Relaxed structures from a DFT study of an adlayer of chd on Ru(10-11)

They can include metastable forms and reference structures, such as a clean host or a free molecule. Learned potentials proposed many of the starting structures, and made any amorphous part.

A slab (C6H8Ru96), relaxed in rev-vdW-DF2 with the first 48 atoms held:
110
Lattice="12.7002 0 0 -2.2867 12.4927 0 0 0 25" pbc="T T F"
Ru -0.196 1.928 6
Ru 6.154 1.928 6
Ru 1.54 4.01 6
Ru 7.89 4.01 6
Ru 3.275 6.092 6
Ru 9.625 6.092 6
Ru -1.339 8.174 6
Ru 5.011 8.174 6
Ru 0.396 10.256 6
Ru 6.746 10.256 6
Ru 2.132 12.338 6
Ru 8.482 12.338 6
Ru 2.401 1.528 6.343
Ru 8.751 1.528 6.343
Ru 4.136 3.61 6.343
Ru 10.486 3.61 6.343
Ru -0.478 5.692 6.343
Ru 5.872 5.692 6.343
Ru 1.257 7.774 6.343
Ru 7.607 7.774 6.343
Ru 2.993 9.856 6.343
Ru 9.343 9.856 6.343
Ru -1.622 11.938 6.343
Ru 4.728 11.938 6.343
Ru 4.419 1.61 8.058
Ru 10.769 1.61 8.058
Ru -0.196 3.692 8.058
Ru 6.154 3.692 8.058
Ru 1.54 5.774 8.058
Ru 7.89 5.774 8.058
Ru 3.275 7.856 8.058
Ru 9.625 7.856 8.058
Ru -1.339 9.939 8.058
Ru 5.011 9.939 8.058
Ru 0.396 12.021 8.058
Ru 6.746 12.021 8.058
Ru 0.665 1.21 8.401
Ru 7.015 1.21 8.401
Ru 2.401 3.292 8.401
Ru 8.751 3.292 8.401
Ru 4.136 5.374 8.401
Ru 10.486 5.374 8.401
Ru -0.478 7.456 8.401
Ru 5.872 7.456 8.401
Ru 1.257 9.539 8.401
Ru 7.607 9.539 8.401
Ru 2.993 11.621 8.401
Ru 9.343 11.621 8.401
Ru 1.534 7.544 10.14
Ru 3.267 9.629 10.127
Ru -1.342 11.705 10.15
Ru 5.001 11.707 10.148
Ru 2.67 1.296 10.151
Ru 9.032 1.295 10.152
Ru 4.41 3.388 10.154
Ru 10.763 3.378 10.155
Ru -0.203 5.464 10.15
Ru 6.139 5.473 10.169
Ru 7.878 7.542 10.161
Ru 9.62 9.632 10.153
Ru 5.277 0.909 10.479
Ru 11.629 0.894 10.48
Ru 0.656 2.98 10.483
Ru 7.001 2.989 10.478
Ru 2.408 5.068 10.497
Ru 8.724 5.064 10.489
Ru 4.133 7.141 10.486
Ru 10.47 7.137 10.482
Ru -0.479 9.219 10.479
Ru 5.863 9.216 10.493
Ru 1.257 11.304 10.478
Ru 7.601 11.309 10.482
Ru 0.966 0.952 12.145
Ru 7.327 0.955 12.138
Ru 2.681 3.025 12.139
Ru 9.068 3.022 12.141
Ru 10.791 5.115 12.144
Ru -0.185 7.203 12.146
Ru 1.544 9.297 12.145
Ru 7.923 9.31 12.137
Ru 3.293 11.383 12.146
Ru 9.653 11.372 12.146
Ru 4.449 5.094 12.236
Ru 6.213 7.226 12.235
Ru 3.534 0.573 12.42
Ru 9.892 0.577 12.43
Ru 5.264 2.593 12.413
Ru 11.626 2.661 12.431
Ru 0.64 4.734 12.425
Ru 2.349 6.826 12.442
Ru 8.811 6.84 12.429
Ru 10.488 8.912 12.423
Ru 4.109 8.961 12.439
Ru -0.482 10.987 12.429
Ru 5.871 11.014 12.421
Ru 7.072 4.696 12.455
C 4.917 7.527 14.031
C 4.063 6.323 14.091
H 6.793 4.312 14.309
C 4.652 5.03 14.39
C 6.314 7.418 14.406
H 4.41 8.503 14.352
H 3.011 6.478 14.457
H 6.791 8.369 14.667
H 3.955 4.285 14.788
C 6.064 4.941 14.947
C 6.701 6.279 15.322
H 7.796 6.173 15.379
H 6.056 4.27 15.825
H 6.362 6.554 16.342

A slab (C6H8Ru96), relaxed in rev-vdW-DF2 with the first 48 atoms held:
110
Lattice="12.7002 0 0 -2.2867 12.4927 0 0 0 25" pbc="T T F"
Ru -0.196 1.928 6
Ru 6.154 1.928 6
Ru 1.54 4.01 6
Ru 7.89 4.01 6
Ru 3.275 6.092 6
Ru 9.625 6.092 6
Ru -1.339 8.174 6
Ru 5.011 8.174 6
Ru 0.396 10.256 6
Ru 6.746 10.256 6
Ru 2.132 12.338 6
Ru 8.482 12.338 6
Ru 2.401 1.528 6.343
Ru 8.751 1.528 6.343
Ru 4.136 3.61 6.343
Ru 10.486 3.61 6.343
Ru -0.478 5.692 6.343
Ru 5.872 5.692 6.343
Ru 1.257 7.774 6.343
Ru 7.607 7.774 6.343
Ru 2.993 9.856 6.343
Ru 9.343 9.856 6.343
Ru -1.622 11.938 6.343
Ru 4.728 11.938 6.343
Ru 4.419 1.61 8.058
Ru 10.769 1.61 8.058
Ru -0.196 3.692 8.058
Ru 6.154 3.692 8.058
Ru 1.54 5.774 8.058
Ru 7.89 5.774 8.058
Ru 3.275 7.856 8.058
Ru 9.625 7.856 8.058
Ru -1.339 9.939 8.058
Ru 5.011 9.939 8.058
Ru 0.396 12.021 8.058
Ru 6.746 12.021 8.058
Ru 0.665 1.21 8.401
Ru 7.015 1.21 8.401
Ru 2.401 3.292 8.401
Ru 8.751 3.292 8.401
Ru 4.136 5.374 8.401
Ru 10.486 5.374 8.401
Ru -0.478 7.456 8.401
Ru 5.872 7.456 8.401
Ru 1.257 9.539 8.401
Ru 7.607 9.539 8.401
Ru 2.993 11.621 8.401
Ru 9.343 11.621 8.401
Ru 2.678 1.303 10.145
Ru 9.015 1.308 10.127
Ru 4.414 3.379 10.15
Ru 10.759 3.38 10.144
Ru -0.198 5.465 10.148
Ru 6.145 5.461 10.148
Ru 1.531 7.539 10.148
Ru 3.269 9.626 10.148
Ru 4.992 11.72 10.126
Ru 7.886 7.544 10.157
Ru 9.613 9.63 10.158
Ru -1.342 11.706 10.158
Ru 5.299 0.886 10.494
Ru 11.606 0.895 10.466
Ru 0.657 2.975 10.482
Ru 7.023 2.956 10.497
Ru 2.394 5.059 10.475
Ru 8.745 5.059 10.487
Ru 4.135 7.144 10.477
Ru 10.479 7.146 10.478
Ru -0.485 9.226 10.478
Ru 5.867 9.243 10.488
Ru 1.258 11.307 10.485
Ru 7.578 11.328 10.531
Ru 2.694 3.045 12.142
Ru 9.069 3.08 12.149
Ru 4.436 5.13 12.143
Ru 10.795 5.13 12.14
Ru -0.176 7.204 12.145
Ru 6.178 7.203 12.143
Ru 1.549 9.279 12.138
Ru 3.261 11.342 12.147
Ru 0.983 0.944 12.157
Ru 7.31 0.957 12.182
Ru 7.918 9.274 12.15
Ru 9.675 11.352 12.157
Ru 3.535 0.591 12.419
Ru 5.255 2.675 12.413
Ru 11.653 2.713 12.419
Ru 7.002 4.748 12.423
Ru 0.662 4.753 12.423
Ru 2.392 6.824 12.423
Ru 8.747 6.826 12.433
Ru 4.102 8.859 12.408
Ru 10.481 8.904 12.428
Ru -0.469 10.979 12.434
Ru 5.86 10.895 12.518
Ru 9.956 0.592 12.55
H 11.879 0.759 12.94
C 7.437 0.769 14.329
C 4.943 11.821 14.43
C 8.801 1.26 14.463
H 8.927 2.335 14.648
H 3.912 11.481 14.607
C 9.892 0.379 14.724
H 6.633 1.416 14.703
C 6.026 10.919 14.684
H 8.162 10.799 14.981
H 10.801 0.839 15.125
H 5.754 9.925 15.054
C 7.324 11.473 15.224
H 7.264 11.504 16.336

A slab (C6H8Ru96), relaxed in rev-vdW-DF2 with the first 48 atoms held:
110
Lattice="12.7002 0 0 -2.2867 12.4927 0 0 0 25" pbc="T T F"
Ru -0.196 1.928 6
Ru 6.154 1.928 6
Ru 1.54 4.01 6
Ru 7.89 4.01 6
Ru 3.275 6.092 6
Ru 9.625 6.092 6
Ru -1.339 8.174 6
Ru 5.011 8.174 6
Ru 0.396 10.256 6
Ru 6.746 10.256 6
Ru 2.132 12.338 6
Ru 8.482 12.338 6
Ru 2.401 1.528 6.343
Ru 8.751 1.528 6.343
Ru 4.136 3.61 6.343
Ru 10.486 3.61 6.343
Ru -0.478 5.692 6.343
Ru 5.872 5.692 6.343
Ru 1.257 7.774 6.343
Ru 7.607 7.774 6.343
Ru 2.993 9.856 6.343
Ru 9.343 9.856 6.343
Ru -1.622 11.938 6.343
Ru 4.728 11.938 6.343
Ru 4.419 1.61 8.058
Ru 10.769 1.61 8.058
Ru -0.196 3.692 8.058
Ru 6.154 3.692 8.058
Ru 1.54 5.774 8.058
Ru 7.89 5.774 8.058
Ru 3.275 7.856 8.058
Ru 9.625 7.856 8.058
Ru -1.339 9.939 8.058
Ru 5.011 9.939 8.058
Ru 0.396 12.021 8.058
Ru 6.746 12.021 8.058
Ru 0.665 1.21 8.401
Ru 7.015 1.21 8.401
Ru 2.401 3.292 8.401
Ru 8.751 3.292 8.401
Ru 4.136 5.374 8.401
Ru 10.486 5.374 8.401
Ru -0.478 7.456 8.401
Ru 5.872 7.456 8.401
Ru 1.257 9.539 8.401
Ru 7.607 9.539 8.401
Ru 2.993 11.621 8.401
Ru 9.343 11.621 8.401
Ru 10.759 3.383 10.144
Ru -0.212 5.468 10.145
Ru 1.524 7.545 10.147
Ru 7.885 7.547 10.148
Ru 2.678 1.298 10.164
Ru 9.026 1.301 10.153
Ru 4.404 3.381 10.159
Ru 6.14 5.469 10.161
Ru 3.274 9.624 10.152
Ru 9.617 9.626 10.152
Ru -1.352 11.713 10.155
Ru 5.011 11.703 10.152
Ru 5.271 0.902 10.471
Ru 11.63 0.904 10.5
Ru 0.653 2.977 10.481
Ru 6.991 2.981 10.482
Ru 2.381 5.029 10.512
Ru 8.738 5.059 10.474
Ru 4.119 7.14 10.485
Ru 10.489 7.145 10.476
Ru -0.483 9.237 10.47
Ru 5.868 9.223 10.478
Ru 1.251 11.317 10.478
Ru 7.607 11.314 10.484
Ru 7.324 0.949 12.138
Ru 9.042 3.039 12.14
Ru 10.744 5.153 12.136
Ru -0.181 7.227 12.139
Ru 6.18 7.216 12.146
Ru 1.558 9.294 12.141
Ru 7.907 9.283 12.142
Ru 3.314 11.361 12.137
Ru 9.643 11.368 12.148
Ru 0.977 0.925 12.179
Ru 2.715 3.025 12.238
Ru 4.443 5.136 12.152
Ru 3.584 0.505 12.422
Ru 9.881 0.58 12.428
Ru 5.329 2.662 12.425
Ru 11.58 2.658 12.443
Ru 7.019 4.748 12.427
Ru 8.744 6.829 12.43
Ru 2.395 6.861 12.412
Ru 4.133 8.913 12.431
Ru 10.479 8.909 12.426
Ru -0.482 10.958 12.422
Ru 5.869 10.983 12.432
Ru 0.671 4.783 12.502
C 1.489 2.45 14.06
C 0.338 3.362 14.133
H 1.271 1.366 14.255
C 2.823 2.896 14.402
H 12.036 2.878 14.39
H 3.595 4.936 14.37
C 0.534 4.701 14.654
H 3.499 2.102 14.75
H -0.37 5.217 14.995
C 3.043 4.253 15.062
C 1.753 4.954 15.514
H 1.93 6.037 15.61
H 3.72 4.127 15.924
H 1.501 4.593 16.532

A slab (C6H8Ru96), relaxed in rev-vdW-DF2 with the first 48 atoms held:
110
Lattice="12.7002 0 0 -2.2867 12.4927 0 0 0 25" pbc="T T F"
Ru -0.196 1.928 6
Ru 6.154 1.928 6
Ru 1.54 4.01 6
Ru 7.89 4.01 6
Ru 3.275 6.092 6
Ru 9.625 6.092 6
Ru -1.339 8.174 6
Ru 5.011 8.174 6
Ru 0.396 10.256 6
Ru 6.746 10.256 6
Ru 2.132 12.338 6
Ru 8.482 12.338 6
Ru 2.401 1.528 6.343
Ru 8.751 1.528 6.343
Ru 4.136 3.61 6.343
Ru 10.486 3.61 6.343
Ru -0.478 5.692 6.343
Ru 5.872 5.692 6.343
Ru 1.257 7.774 6.343
Ru 7.607 7.774 6.343
Ru 2.993 9.856 6.343
Ru 9.343 9.856 6.343
Ru -1.622 11.938 6.343
Ru 4.728 11.938 6.343
Ru 4.419 1.61 8.058
Ru 10.769 1.61 8.058
Ru -0.196 3.692 8.058
Ru 6.154 3.692 8.058
Ru 1.54 5.774 8.058
Ru 7.89 5.774 8.058
Ru 3.275 7.856 8.058
Ru 9.625 7.856 8.058
Ru -1.339 9.939 8.058
Ru 5.011 9.939 8.058
Ru 0.396 12.021 8.058
Ru 6.746 12.021 8.058
Ru 0.665 1.21 8.401
Ru 7.015 1.21 8.401
Ru 2.401 3.292 8.401
Ru 8.751 3.292 8.401
Ru 4.136 5.374 8.401
Ru 10.486 5.374 8.401
Ru -0.478 7.456 8.401
Ru 5.872 7.456 8.401
Ru 1.257 9.539 8.401
Ru 7.607 9.539 8.401
Ru 2.993 11.621 8.401
Ru 9.343 11.621 8.401
Ru 9.026 1.301 10.146
Ru 10.753 3.386 10.145
Ru 1.536 7.538 10.145
Ru 5 11.713 10.148
Ru 2.671 1.302 10.152
Ru 4.413 3.384 10.151
Ru -0.203 5.463 10.153
Ru 6.147 5.462 10.151
Ru 7.881 7.548 10.156
Ru 3.267 9.626 10.155
Ru 9.626 9.624 10.176
Ru -1.342 11.71 10.17
Ru 5.266 0.896 10.482
Ru 11.64 0.876 10.5
Ru 0.657 2.97 10.488
Ru 7.007 2.982 10.475
Ru 2.393 5.06 10.479
Ru 8.743 5.065 10.481
Ru 4.131 7.143 10.479
Ru 10.474 7.146 10.477
Ru -0.494 9.227 10.473
Ru 5.861 9.227 10.478
Ru 1.237 11.313 10.486
Ru 7.616 11.303 10.483
Ru 7.304 0.966 12.142
Ru 2.707 3.06 12.142
Ru 9.042 3.051 12.143
Ru 4.437 5.128 12.144
Ru 10.786 5.136 12.145
Ru -0.172 7.197 12.129
Ru 6.164 7.204 12.146
Ru 1.573 9.269 12.132
Ru 7.887 9.267 12.138
Ru 3.29 11.362 12.144
Ru 0.974 1.002 12.181
Ru 9.591 11.37 12.18
Ru 3.575 0.608 12.412
Ru 9.859 0.593 12.412
Ru 5.278 2.674 12.425
Ru 11.6 2.679 12.414
Ru 0.655 4.746 12.431
Ru 7.007 4.75 12.425
Ru 2.391 6.821 12.424
Ru 8.724 6.81 12.424
Ru 4.134 8.909 12.43
Ru 5.856 10.997 12.412
Ru 10.526 8.893 12.501
Ru -0.399 10.999 12.498
H 0.788 0.913 14.169
C 9.351 10.957 14.311
C 10.243 9.782 14.451
H 8.298 10.688 14.489
C -1.045 10.077 14.579
C -0.566 11.435 14.609
H -0.369 9.278 14.888
C 0.787 0.081 14.959
H 9.867 8.887 14.973
H 0.459 11.549 14.98
H 11.357 0.492 15.064
C 9.76 12.134 15.195
H 1.182 0.632 15.832
H 9.667 11.806 16.251

A slab (C6H8Ru96), relaxed in rev-vdW-DF2 with the first 48 atoms held:
110
Lattice="12.7002 0 0 -2.2867 12.4927 0 0 0 25" pbc="T T F"
Ru -0.196 1.928 6
Ru 6.154 1.928 6
Ru 1.54 4.01 6
Ru 7.89 4.01 6
Ru 3.275 6.092 6
Ru 9.625 6.092 6
Ru -1.339 8.174 6
Ru 5.011 8.174 6
Ru 0.396 10.256 6
Ru 6.746 10.256 6
Ru 2.132 12.338 6
Ru 8.482 12.338 6
Ru 2.401 1.528 6.343
Ru 8.751 1.528 6.343
Ru 4.136 3.61 6.343
Ru 10.486 3.61 6.343
Ru -0.478 5.692 6.343
Ru 5.872 5.692 6.343
Ru 1.257 7.774 6.343
Ru 7.607 7.774 6.343
Ru 2.993 9.856 6.343
Ru 9.343 9.856 6.343
Ru -1.622 11.938 6.343
Ru 4.728 11.938 6.343
Ru 4.419 1.61 8.058
Ru 10.769 1.61 8.058
Ru -0.196 3.692 8.058
Ru 6.154 3.692 8.058
Ru 1.54 5.774 8.058
Ru 7.89 5.774 8.058
Ru 3.275 7.856 8.058
Ru 9.625 7.856 8.058
Ru -1.339 9.939 8.058
Ru 5.011 9.939 8.058
Ru 0.396 12.021 8.058
Ru 6.746 12.021 8.058
Ru 0.665 1.21 8.401
Ru 7.015 1.21 8.401
Ru 2.401 3.292 8.401
Ru 8.751 3.292 8.401
Ru 4.136 5.374 8.401
Ru 10.486 5.374 8.401
Ru -0.478 7.456 8.401
Ru 5.872 7.456 8.401
Ru 1.257 9.539 8.401
Ru 7.607 9.539 8.401
Ru 2.993 11.621 8.401
Ru 9.343 11.621 8.401
Ru 6.143 5.465 10.142
Ru 7.872 7.553 10.136
Ru 3.271 9.63 10.148
Ru 2.682 1.293 10.153
Ru 9.02 1.302 10.155
Ru 4.41 3.382 10.153
Ru 10.763 3.38 10.165
Ru -0.209 5.465 10.158
Ru 1.53 7.552 10.152
Ru 9.611 9.624 10.154
Ru -1.343 11.705 10.154
Ru 5.004 11.71 10.153
Ru 5.279 0.902 10.484
Ru 11.623 0.908 10.482
Ru 0.656 2.986 10.472
Ru 7.016 2.987 10.501
Ru 2.378 5.062 10.482
Ru 8.738 5.058 10.481
Ru 4.125 7.141 10.474
Ru 10.46 7.109 10.514
Ru -0.497 9.222 10.485
Ru 5.874 9.228 10.476
Ru 1.253 11.305 10.478
Ru 7.608 11.318 10.474
Ru 0.987 0.949 12.139
Ru 7.316 0.958 12.148
Ru 2.709 3.032 12.139
Ru 4.426 5.12 12.14
Ru -0.158 7.219 12.139
Ru 6.13 7.234 12.136
Ru 1.563 9.295 12.144
Ru 7.905 9.303 12.136
Ru 3.295 11.365 12.143
Ru 9.648 11.368 12.145
Ru 9.06 3.01 12.186
Ru 10.808 5.118 12.251
Ru 9.894 0.545 12.422
Ru 3.54 0.572 12.431
Ru 11.672 2.59 12.425
Ru 5.266 2.661 12.428
Ru 6.959 4.748 12.437
Ru 0.713 4.755 12.425
Ru 2.403 6.836 12.425
Ru 4.13 8.91 12.431
Ru 10.498 8.914 12.434
Ru -0.477 10.997 12.432
Ru 5.867 10.992 12.427
Ru 8.736 6.846 12.487
C 9.562 4.475 14.006
H 9.266 3.392 14.176
C 8.481 5.457 14.185
C 10.915 4.82 14.395
H 7.473 5.047 14.475
H 10.636 7.928 14.504
C 8.771 6.802 14.634
H 11.549 3.956 14.662
H 7.93 7.357 15.059
C 10.144 7.169 15.172
H -0.553 6.337 15.327
C 11.104 5.984 15.354
H 10.029 7.694 16.135
H 10.943 5.569 16.369

A slab (C12H16Ru96), relaxed in rev-vdW-DF2 with the first 48 atoms held:
124
Lattice="12.7002 0 0 -2.2867 12.4927 0 0 0 25" pbc="T T F"
Ru -0.196 1.928 6
Ru 6.154 1.928 6
Ru 1.54 4.01 6
Ru 7.89 4.01 6
Ru 3.275 6.092 6
Ru 9.625 6.092 6
Ru -1.339 8.174 6
Ru 5.011 8.174 6
Ru 0.396 10.256 6
Ru 6.746 10.256 6
Ru 2.132 12.338 6
Ru 8.482 12.338 6
Ru 2.401 1.528 6.343
Ru 8.751 1.528 6.343
Ru 4.136 3.61 6.343
Ru 10.486 3.61 6.343
Ru -0.478 5.692 6.343
Ru 5.872 5.692 6.343
Ru 1.257 7.774 6.343
Ru 7.607 7.774 6.343
Ru 2.993 9.856 6.343
Ru 9.343 9.856 6.343
Ru -1.622 11.938 6.343
Ru 4.728 11.938 6.343
Ru 4.419 1.61 8.058
Ru 10.769 1.61 8.058
Ru -0.196 3.692 8.058
Ru 6.154 3.692 8.058
Ru 1.54 5.774 8.058
Ru 7.89 5.774 8.058
Ru 3.275 7.856 8.058
Ru 9.625 7.856 8.058
Ru -1.339 9.939 8.058
Ru 5.011 9.939 8.058
Ru 0.396 12.021 8.058
Ru 6.746 12.021 8.058
Ru 0.665 1.21 8.401
Ru 7.015 1.21 8.401
Ru 2.401 3.292 8.401
Ru 8.751 3.292 8.401
Ru 4.136 5.374 8.401
Ru 10.486 5.374 8.401
Ru -0.478 7.456 8.401
Ru 5.872 7.456 8.401
Ru 1.257 9.539 8.401
Ru 7.607 9.539 8.401
Ru 2.993 11.621 8.401
Ru 9.343 11.621 8.401
Ru 2.672 1.294 10.138
Ru 4.408 3.391 10.124
Ru -0.199 5.461 10.147
Ru 1.528 7.541 10.138
Ru 3.265 9.638 10.124
Ru -1.342 11.707 10.147
Ru 9.026 1.294 10.161
Ru 10.765 3.383 10.152
Ru 6.136 5.471 10.162
Ru 7.883 7.54 10.161
Ru 9.622 9.629 10.152
Ru 4.993 11.718 10.162
Ru 5.28 0.903 10.489
Ru 11.62 0.886 10.48
Ru 0.663 2.975 10.479
Ru 7.001 2.976 10.488
Ru 2.418 5.064 10.495
Ru 8.726 5.063 10.486
Ru 4.137 7.149 10.489
Ru 10.476 7.132 10.48
Ru -0.48 9.221 10.479
Ru 5.857 9.223 10.488
Ru 1.275 11.31 10.495
Ru 7.583 11.309 10.486
Ru 0.958 0.95 12.144
Ru 2.672 3.03 12.137
Ru 9.082 3.045 12.132
Ru 10.8 5.117 12.144
Ru -0.185 7.197 12.144
Ru 1.528 9.276 12.137
Ru 7.939 9.291 12.132
Ru 9.656 11.363 12.144
Ru 7.368 0.975 12.237
Ru 4.451 5.097 12.245
Ru 6.225 7.221 12.237
Ru 3.308 11.344 12.245
Ru 3.491 0.569 12.434
Ru 9.96 0.587 12.431
Ru 5.245 2.645 12.414
Ru 11.635 2.664 12.427
Ru 0.645 4.728 12.428
Ru 7.075 4.718 12.442
Ru 2.347 6.815 12.434
Ru 8.817 6.833 12.431
Ru 4.102 8.892 12.414
Ru 10.491 8.911 12.427
Ru -0.498 10.975 12.428
Ru 5.932 10.965 12.442
C 6.056 1.264 14.034
C 4.912 7.511 14.034
C 5.204 0.062 14.103
C 4.06 6.309 14.103
H 5.527 2.23 14.336
H 6.807 4.352 14.311
H 4.383 8.477 14.335
H 5.665 10.597 14.311
C 7.451 1.169 14.413
C 4.657 5.023 14.403
C 6.307 7.415 14.413
C 3.514 11.268 14.403
H 4.151 0.215 14.463
H 3.007 6.463 14.463
H 7.929 2.123 14.662
H 6.786 8.369 14.662
H 3.963 4.272 14.796
H 2.821 10.518 14.795
C 6.067 4.947 14.966
C 4.925 11.193 14.966
C 7.836 0.042 15.345
C 6.691 6.289 15.346
H 7.787 6.189 15.412
H 6.644 12.435 15.41
H 6.069 4.272 15.842
H 4.926 10.518 15.842
H 7.483 0.32 16.36
H 6.337 6.567 16.36

A slab (C12H16Ru96), relaxed in rev-vdW-DF2 with the first 48 atoms held:
124
Lattice="12.7002 0 0 -2.2867 12.4927 0 0 0 25" pbc="T T F"
Ru -0.196 1.928 6
Ru 6.154 1.928 6
Ru 1.54 4.01 6
Ru 7.89 4.01 6
Ru 3.275 6.092 6
Ru 9.625 6.092 6
Ru -1.339 8.174 6
Ru 5.011 8.174 6
Ru 0.396 10.256 6
Ru 6.746 10.256 6
Ru 2.132 12.338 6
Ru 8.482 12.338 6
Ru 2.401 1.528 6.343
Ru 8.751 1.528 6.343
Ru 4.136 3.61 6.343
Ru 10.486 3.61 6.343
Ru -0.478 5.692 6.343
Ru 5.872 5.692 6.343
Ru 1.257 7.774 6.343
Ru 7.607 7.774 6.343
Ru 2.993 9.856 6.343
Ru 9.343 9.856 6.343
Ru -1.622 11.938 6.343
Ru 4.728 11.938 6.343
Ru 4.419 1.61 8.058
Ru 10.769 1.61 8.058
Ru -0.196 3.692 8.058
Ru 6.154 3.692 8.058
Ru 1.54 5.774 8.058
Ru 7.89 5.774 8.058
Ru 3.275 7.856 8.058
Ru 9.625 7.856 8.058
Ru -1.339 9.939 8.058
Ru 5.011 9.939 8.058
Ru 0.396 12.021 8.058
Ru 6.746 12.021 8.058
Ru 0.665 1.21 8.401
Ru 7.015 1.21 8.401
Ru 2.401 3.292 8.401
Ru 8.751 3.292 8.401
Ru 4.136 5.374 8.401
Ru 10.486 5.374 8.401
Ru -0.478 7.456 8.401
Ru 5.872 7.456 8.401
Ru 1.257 9.539 8.401
Ru 7.607 9.539 8.401
Ru 2.993 11.621 8.401
Ru 9.343 11.621 8.401
Ru 9.03 1.293 10.139
Ru 10.76 3.384 10.142
Ru -0.205 5.464 10.128
Ru 1.536 7.54 10.139
Ru 3.267 9.631 10.142
Ru 5.001 11.71 10.128
Ru 2.675 1.311 10.159
Ru 4.401 3.385 10.167
Ru 6.133 5.461 10.154
Ru 7.882 7.557 10.158
Ru 9.608 9.632 10.167
Ru -1.361 11.707 10.154
Ru 5.271 0.913 10.485
Ru 11.619 0.881 10.497
Ru 0.668 2.985 10.494
Ru 7.006 2.98 10.474
Ru 2.4 5.056 10.483
Ru 8.737 5.069 10.482
Ru 4.125 7.128 10.497
Ru 10.478 7.16 10.484
Ru -0.487 9.227 10.474
Ru 5.875 9.231 10.493
Ru 1.243 11.315 10.482
Ru 7.607 11.303 10.483
Ru 0.956 0.963 12.131
Ru 7.325 0.96 12.139
Ru 9.059 3.039 12.136
Ru 10.782 5.12 12.142
Ru -0.169 7.206 12.139
Ru 6.163 7.209 12.131
Ru 1.565 9.286 12.136
Ru 3.289 11.366 12.142
Ru 2.696 2.999 12.239
Ru 4.468 5.109 12.241
Ru 7.902 9.245 12.238
Ru 9.675 11.354 12.242
Ru 3.544 0.517 12.422
Ru 9.883 0.621 12.445
Ru 11.608 2.672 12.417
Ru 0.605 4.754 12.443
Ru 7.072 4.754 12.409
Ru 8.75 6.763 12.421
Ru 2.389 6.868 12.445
Ru 4.114 8.919 12.416
Ru -0.422 11.001 12.409
Ru 5.812 11.001 12.443
Ru 5.337 2.606 12.457
Ru 10.543 8.852 12.457
C 2.155 4.22 14.03
C 7.363 10.463 14.03
C 3.182 5.28 14.09
C 8.394 11.519 14.094
H 5.645 2.961 14.321
H 10.853 9.191 14.32
C 2.518 2.867 14.408
H 1.102 4.541 14.354
C 4.56 4.935 14.394
C 7.721 9.107 14.404
H 6.311 10.786 14.354
C 9.771 11.168 14.396
H 10.339 0.033 14.461
H 2.837 6.287 14.456
H 1.666 2.226 14.666
H 6.867 8.468 14.66
H 5.164 5.758 14.792
H 10.379 11.987 14.796
C 4.902 3.567 14.962
C 10.108 9.797 14.959
C 3.7 2.699 15.336
C 8.904 8.931 15.33
H 4.005 1.642 15.397
H 9.206 7.872 15.385
H 5.558 3.7 15.841
H 10.763 9.924 15.84
H 8.567 9.216 16.348
H 3.362 2.99 16.352
